Relaxed surfaces of RhPt5Ca6F24 (P-1)

Miller indices refer to the conventional cell with roughly a = 5.6 Å, b = 5.7 Å, c = 16.5 Å, alpha = 90.3°, beta = 100.0°, gamma = 89.8°. A slab's termination, or an adsorbate's site, needn't be the most stable one. Unless it was free, the lattice is the bulk crystal's, which may come from another functional.

A (10-1) slab (12 Ca, 48 F, 10 Pt and 2 Rh atoms), relaxed in r2SCAN:
72
Lattice="5.5549 0 0 -0.0861 16.4874 0 0 0 26.3824" pbc="T T F"
F 5.362 11.992 7.491
F -0.033 9.245 7.94
F 2.895 6.707 8.294
Pt 4.3 10.672 8.528
Ca 1.233 13.289 8.555
F 2.811 4.01 8.745
F 2.591 1.058 8.94
F 5.444 1.323 8.996
F 3.162 12.221 9.145
Ca 1.383 8.045 9.17
F 5.343 14.77 9.312
Pt 3.974 5.45 9.374
F 2.614 14.709 9.602
F 3.274 9.351 9.654
Ca 1.295 2.823 9.868
F 5.071 7.024 10.051
F 0.352 12.38 10.387
Rh 5.546 0.003 10.456
F 4.986 4.117 10.502
Pt 2.67 16.465 10.531
F 0.443 9.462 10.778
F 2.327 7.215 11.118
Ca 4.124 13.66 11.098
F 2.806 1.725 11.404
Pt 1.381 11.069 11.477
F 0.084 1.679 11.582
F 2.291 4.227 11.594
Ca 4.158 8.454 11.777
F 0.071 15.103 11.956
F 2.277 12.719 12.134
Pt 1.35 5.861 12.219
F 2.831 15.315 12.175
Ca 4.184 3.071 12.638
F 2.361 9.752 12.578
F 0.4 7.483 12.91
F 5.113 12.85 13.065
F 0.37 4.537 13.318
F 5.083 9.904 13.472
Ca 1.299 14.316 13.745
F 3.122 7.635 13.805
F 2.652 2.071 14.207
F 3.206 4.668 14.248
Pt 4.133 11.526 14.164
F 5.412 2.284 14.427
Ca 1.325 8.933 14.605
F 3.191 13.159 14.788
F 5.398 15.708 14.8
Pt 4.102 6.318 14.905
F 2.676 15.662 14.979
Ca 1.359 3.727 15.285
F 3.155 10.172 15.264
F 5.039 7.925 15.604
Rh 0.023 0.897 15.927
Pt 2.812 0.922 15.851
F 0.497 13.27 15.881
F 5.13 5.006 15.996
F 0.412 10.363 16.331
Ca 4.188 14.564 16.515
F 2.208 8.036 16.728
F 2.868 2.678 16.78
Pt 1.509 11.936 17.008
F 0.14 2.617 17.071
F 2.32 5.166 17.237
Ca 4.1 9.342 17.212
F 0.038 16.064 17.387
F 2.892 16.329 17.443
F 2.671 13.377 17.637
Ca 4.25 4.098 17.827
Pt 1.183 6.714 17.854
F 2.587 10.68 18.089
F -0.039 8.142 18.442
F 0.121 5.395 18.892

A (100) slab (12 Ca, 48 F, 10 Pt and 2 Rh atoms), relaxed in r2SCAN:
72
Lattice="5.5549 0 0 -0.1 16.5185 0 0 0 26.3566" pbc="T T F"
F 2.631 3.548 7.507
F 2.772 6.305 7.916
F 0.157 8.831 8.306
Pt 1.556 4.879 8.52
Ca 4.066 2.253 8.573
F 0.099 11.535 8.705
F 5.275 14.496 8.897
F 2.582 14.22 9.053
F 0.416 3.346 9.155
Ca 4.179 7.5 9.159
F 2.618 0.669 9.308
Pt 1.247 10.098 9.363
F 5.421 0.868 9.581
F 0.512 6.193 9.635
Ca 4.182 12.744 9.84
F 2.32 8.516 10.057
F 3.11 3.117 10.389
F 2.26 11.459 10.463
Pt 2.669 15.549 10.463
Rh 5.436 15.587 10.518
F 3.22 6.069 10.75
Ca 1.285 1.872 11.11
F 5.112 8.313 11.118
F 0.012 13.787 11.377
Pt 4.138 4.455 11.459
F 5.065 11.277 11.553
F 2.823 13.952 11.608
Ca 1.387 7.071 11.766
F 2.878 0.401 11.913
F 0.095 0.266 12.201
F 5.03 2.825 12.151
Pt 4.116 9.665 12.205
F 5.133 5.768 12.549
Ca 1.322 12.462 12.608
F 3.179 8.037 12.908
F 2.359 2.624 13.075
F 3.138 11.015 13.282
F 2.318 5.602 13.449
Ca 4.175 1.177 13.749
F 0.364 7.871 13.807
Pt 1.38 3.974 14.152
F 0.467 10.814 14.205
F 5.401 13.373 14.155
F 2.619 13.238 14.444
Ca 4.11 6.568 14.591
F 2.574 16.205 14.749
F 0.432 2.362 14.804
Pt 1.358 9.184 14.897
F 5.385 16.371 14.98
F 0.384 5.326 15.239
Ca 4.212 11.768 15.247
F 2.277 7.57 15.607
Rh -0.039 14.57 15.838
F 3.237 2.18 15.893
Pt 2.727 14.609 15.894
F 2.387 10.523 15.968
F 3.177 5.123 16.3
Ca 1.314 0.895 16.517
F 4.985 7.447 16.722
F 0.076 12.771 16.775
Pt 4.25 3.541 16.993
F 2.879 12.97 17.049
Ca 1.318 6.139 17.197
F 5.081 10.293 17.202
F 2.815 15.938 17.304
F 0.121 15.662 17.46
F 5.398 2.104 17.652
Pt 3.94 8.761 17.837
Ca 1.431 11.386 17.784
F 5.34 4.808 18.05
F 2.724 7.334 18.441
F 2.866 10.091 18.85

A (010) slab (12 Ca, 48 F, 10 Pt and 2 Rh atoms), relaxed in r2SCAN with the first 27 atoms held:
72
Lattice="5.5393 0 0 -2.6769 16.2689 0 0 0 25.8244" pbc="T T F"
F 0.984 12.306 10.844
F 4.616 4.025 10.941
F -0.882 6.998 10.891
F 0.988 9.328 10.858
Ca 2.87 13.369 11.747
Ca 2.799 2.693 11.791
Pt 0.055 5.511 11.839
Ca 2.833 8.183 11.811
Pt 0.073 10.825 11.808
F 0.995 4.002 12.753
F 1.014 7.005 12.754
F -0.864 9.341 12.76
F -0.802 12.346 12.754
F 4.375 1.612 13.12
F 1.468 14.939 13.065
Pt 0.021 0.048 13.201
F 1.436 1.425 13.336
F -1.471 14.752 13.282
F 3.706 4.018 13.647
F 3.768 7.023 13.642
F 1.89 9.359 13.648
F 1.91 12.362 13.648
Pt 2.832 5.539 14.593
Ca 0.071 8.181 14.591
Pt 2.849 10.853 14.562
Ca 0.105 13.671 14.61
Ca 0.034 2.995 14.654
F 4.377 1.543 7.716
F 1.302 15.015 7.672
F -1.571 14.633 7.883
Pt 2.817 16.228 7.879
F 1.379 1.308 7.975
F 4.118 4.29 8.118
F 3.991 7.003 8.105
F 1.576 9.45 8.115
F 1.554 12.188 8.171
Ca 0.064 2.906 9.023
Pt 2.941 5.585 8.982
Pt 2.696 10.826 8.981
Ca 0.092 13.714 9.015
Ca 0.04 8.197 9.067
F 1.956 4.063 9.889
F 1.849 7.004 9.94
F 3.76 9.355 9.924
F -1.763 12.288 9.875
F 4.145 1.468 10.425
F 1.636 14.744 10.417
Rh 0.002 0.037 10.501
F -1.272 14.868 10.629
F 1.199 1.631 10.651
F -1.644 12.324 15.409
F 1.867 4.063 15.499
F 1.901 7.051 15.515
F 3.804 9.355 15.489
F 1.619 14.73 15.909
F 4.162 1.577 15.974
Rh 0.015 0.069 16.053
F -1.233 14.841 16.208
F 1.22 1.685 16.306
F 0.946 9.392 16.65
F 4.72 4.101 16.691
F -0.785 7.002 16.67
F 0.937 12.31 16.679
Ca 2.827 2.904 17.123
Ca 2.902 13.344 17.097
Ca 2.855 8.206 17.266
Pt 0.291 5.545 17.564
Pt -0.118 10.841 17.564
F 1.417 4.113 18.363
F 1.461 6.894 18.393
F -1.263 9.477 18.407
F -1.218 12.263 18.408

A (20-1) slab (24 Ca, 96 F, 20 Pt and 4 Rh atoms), relaxed in r2SCAN:
144
Lattice="5.5549 0 0 -0.1861 32.5378 0 0 0 26.1599" pbc="T T F"
F 2.561 1.236 7.62
F 5.156 31.197 7.556
F 5.399 1.625 7.763
F 2.446 30.863 7.842
F 2.851 4.255 7.908
F 2.933 6.987 7.921
F 0.089 25.473 7.934
F 0.016 28.204 7.888
F -0.021 9.513 7.991
F 5.403 12.294 8.016
F 2.567 20.171 8.041
F 2.686 22.955 7.974
Ca 1.362 2.839 8.796
Pt 4.011 5.56 8.774
Pt 4.334 10.823 8.827
Pt 1.491 21.651 8.828
Pt 1.164 26.907 8.778
Ca 4.113 29.64 8.772
Rh 5.528 0.045 8.926
Ca 1.404 8.116 9.005
Ca 4.097 24.351 9.002
Pt 2.565 32.424 8.988
Ca 1.27 13.317 9.333
Ca 4.008 19.155 9.352
F 2.172 28.421 9.646
F 5.031 4.068 9.658
F 5.104 6.994 9.724
F 3.294 9.349 9.712
F 3.225 12.254 9.73
F 0.433 23.119 9.704
F 2.242 25.468 9.738
F 0.381 20.241 9.752
F 2.853 1.507 10.148
F -0.062 30.922 10.115
F 5.399 14.738 10.252
F 2.568 17.651 10.256
F 0.168 1.517 10.363
F 2.789 31.015 10.404
F 2.659 14.675 10.477
F 5.363 17.815 10.461
F 4.987 28.457 10.733
F 2.335 3.972 10.754
F 2.34 6.988 10.797
F 0.467 9.258 10.841
F 3.145 23.191 10.823
F 5.017 25.463 10.811
F 0.341 12.189 10.975
F 2.997 20.23 10.991
Ca 4.217 2.65 11.511
Ca 1.237 29.807 11.501
Pt 1.375 5.455 11.648
Ca 4.18 8.079 11.648
Ca 1.306 24.364 11.647
Rh -0.06 16.206 11.707
Pt 2.717 16.248 11.697
Pt 4.034 26.99 11.652
Pt 1.397 10.72 11.808
Pt 4.051 21.722 11.801
Ca 4.128 13.338 11.871
Ca 1.178 19.121 11.887
F 0.408 3.95 12.505
F 3.069 28.515 12.485
F 0.408 6.928 12.608
F 2.384 9.232 12.648
F 5.057 23.2 12.634
F 3.089 25.507 12.621
F 2.28 12.258 12.72
F 4.928 20.21 12.748
F 0.117 14.611 12.917
F 2.801 17.806 12.888
F 5.345 31.053 13.025
F 2.667 1.291 13.052
F 2.844 14.868 13.108
F -0.02 17.643 13.135
F 5.394 1.548 13.243
F 2.524 30.89 13.272
F 3.23 3.9 13.44
F 0.396 28.487 13.412
F 3.127 6.927 13.512
F 2.236 23.19 13.539
F 0.268 25.496 13.526
F 5.103 9.23 13.552
F 5.103 12.208 13.655
F 2.256 20.182 13.675
Ca 1.383 2.821 14.288
Ca 4.147 29.575 14.273
Pt 4.114 5.439 14.352
Pt 1.273 26.975 14.358
Ca 1.331 8.08 14.512
Pt 4.136 10.703 14.512
Pt 1.291 21.707 14.508
Ca 4.018 24.332 14.513
Pt 2.607 32.448 14.463
Rh -0.17 32.491 14.453
Ca 1.294 13.508 14.649
Ca 4.087 18.889 14.659
F 5.17 3.969 15.185
F 2.327 28.466 15.169
F 5.044 6.901 15.319
F 0.308 23.233 15.349
F 2.18 25.506 15.337
F 3.171 9.17 15.363
F 3.176 12.186 15.406
F 0.338 20.24 15.427
F 2.851 1.484 15.683
F -0.039 30.881 15.699
F 5.343 14.641 15.797
F 2.536 17.682 15.756
F 0.111 1.421 15.907
F 2.757 31.046 15.904
F 2.658 14.652 16.012
F 5.387 17.774 16.045
F 2.286 3.904 16.429
F 2.217 6.81 16.448
F 0.407 9.164 16.436
F 3.083 23.228 16.422
F 4.944 28.456 16.408
F 0.48 12.091 16.502
F 3.153 20.276 16.514
F 4.892 25.578 16.456
Ca 4.241 2.841 16.827
Ca 1.316 29.541 16.808
Ca 4.106 8.042 17.155
Rh -0.018 16.113 17.234
Pt 2.759 16.273 17.172
Ca 1.228 24.345 17.158
Pt 1.176 5.336 17.333
Pt 3.834 27.045 17.332
Pt 1.5 10.599 17.386
Ca 4.148 13.319 17.364
Ca 1.211 19.056 17.388
Pt 4.16 21.789 17.382
F 0.107 3.865 18.144
F 2.758 28.526 18.119
F -0.023 6.646 18.169
F 2.578 9.172 18.239
F 5.236 23.224 18.226
F 2.639 25.742 18.186
F 2.659 11.904 18.252
F 2.879 17.833 18.318
F 5.309 20.493 18.272
F 0.111 14.534 18.397
F 2.95 14.922 18.54
F 0.168 17.5 18.604
